Relaxed surfaces of Na2Pt8P (Amm2)

Miller indices refer to the conventional cell with roughly a = 4.2 Å, b = 17.4 Å, c = 5.4 Å. A slab's termination, or an adsorbate's site, needn't be the most stable one. Unless it was free, the lattice is the bulk crystal's, which may come from another functional.

A (010) slab (2 Na, 1 P and 8 Pt atoms), relaxed in RPBE with the first 6 atoms held:
11
Lattice="4.2831 0 0 0 5.4355 0 0 0 21.662" pbc="T T F"
Pt 2.142 2.58 6.204
Na 0 5.411 6.393
Pt 0 2.711 7.717
Pt 2.142 1.34 8.62
Pt 2.142 4.057 8.626
Pt 0 0 9.48
Pt 2.142 0.064 11.044
Na 0 2.777 10.951
Pt 0 0.165 12.913
P 2.142 1.303 12.988
Pt 2.142 3.571 13.035

A (010) slab with N added as an adsorbate (1 N, 4 Na, 2 P and 16 Pt atoms), relaxed in RPBE with the first 12 atoms held:
23
Lattice="4.2831 5.4355 0 -4.2831 5.4355 0 0 0 21.662" pbc="T T F"
Pt -2.142 8.015 6.204
Pt 2.142 8.015 6.204
Na 0 5.411 6.393
Na 0 10.846 6.393
Pt 0 2.711 7.717
Pt 0 8.147 7.717
Pt -2.142 4.057 8.626
Pt 2.142 4.057 8.626
Pt -2.142 6.775 8.62
Pt 2.142 6.775 8.62
Pt 0 0 9.48
Pt 0 5.436 9.48
Na -0.083 2.781 11.038
Pt 2.142 5.474 11.023
Pt -2.141 5.572 11.033
Na 0.088 8.217 11.038
Pt 0.089 5.542 12.813
Pt 4.195 5.541 12.812
P -2.138 6.702 13.042
Pt 2.145 3.499 13.083
P 2.143 6.427 13.188
Pt -2.141 4.349 13.571
N 2.143 7.907 13.783

A (010) slab with N added as an adsorbate (1 N, 4 Na, 2 P and 16 Pt atoms), relaxed in RPBE with the first 12 atoms held:
23
Lattice="4.2831 5.4355 0 -4.2831 5.4355 0 0 0 21.662" pbc="T T F"
Pt -2.142 8.015 6.204
Pt 2.142 8.015 6.204
Na 0 5.411 6.393
Na 0 10.846 6.393
Pt 0 2.711 7.717
Pt 0 8.147 7.717
Pt -2.142 4.057 8.626
Pt 2.142 4.057 8.626
Pt -2.142 6.775 8.62
Pt 2.142 6.775 8.62
Pt 0 0 9.48
Pt 0 5.436 9.48
Na -0.115 8.208 10.878
Na -0.087 2.786 11.022
Pt -2.159 5.532 11.026
Pt 2.13 5.468 11.069
P -2.149 6.87 12.916
Pt -2.417 3.453 13.006
Pt -0.227 5.512 12.963
Pt -4.073 5.612 12.967
P 1.787 6.687 13.04
Pt 2.237 3.685 13.274
N 2.706 5.569 13.936

A (010) slab (4 Na, 2 P and 16 Pt atoms), relaxed in RPBE with the first 12 atoms held:
22
Lattice="4.2831 5.4355 0 -4.2831 5.4355 0 0 0 21.662" pbc="T T F"
Pt -2.142 8.015 6.204
Pt 2.142 8.015 6.204
Na 0 5.411 6.393
Na 0 10.846 6.393
Pt 0 2.711 7.717
Pt 0 8.147 7.717
Pt -2.142 4.057 8.626
Pt 2.142 4.057 8.626
Pt -2.142 6.775 8.62
Pt 2.142 6.775 8.62
Pt 0 0 9.48
Pt 0 5.436 9.48
Na -0.001 2.772 10.954
Pt -2.142 5.499 11.046
Pt 2.142 5.499 11.046
Na 0.001 8.208 10.952
Pt 0 0.172 12.917
Pt 0 5.607 12.917
Pt -2.142 3.57 13.032
Pt 2.142 3.57 13.031
P -2.141 6.74 12.988
P 2.141 6.739 12.989
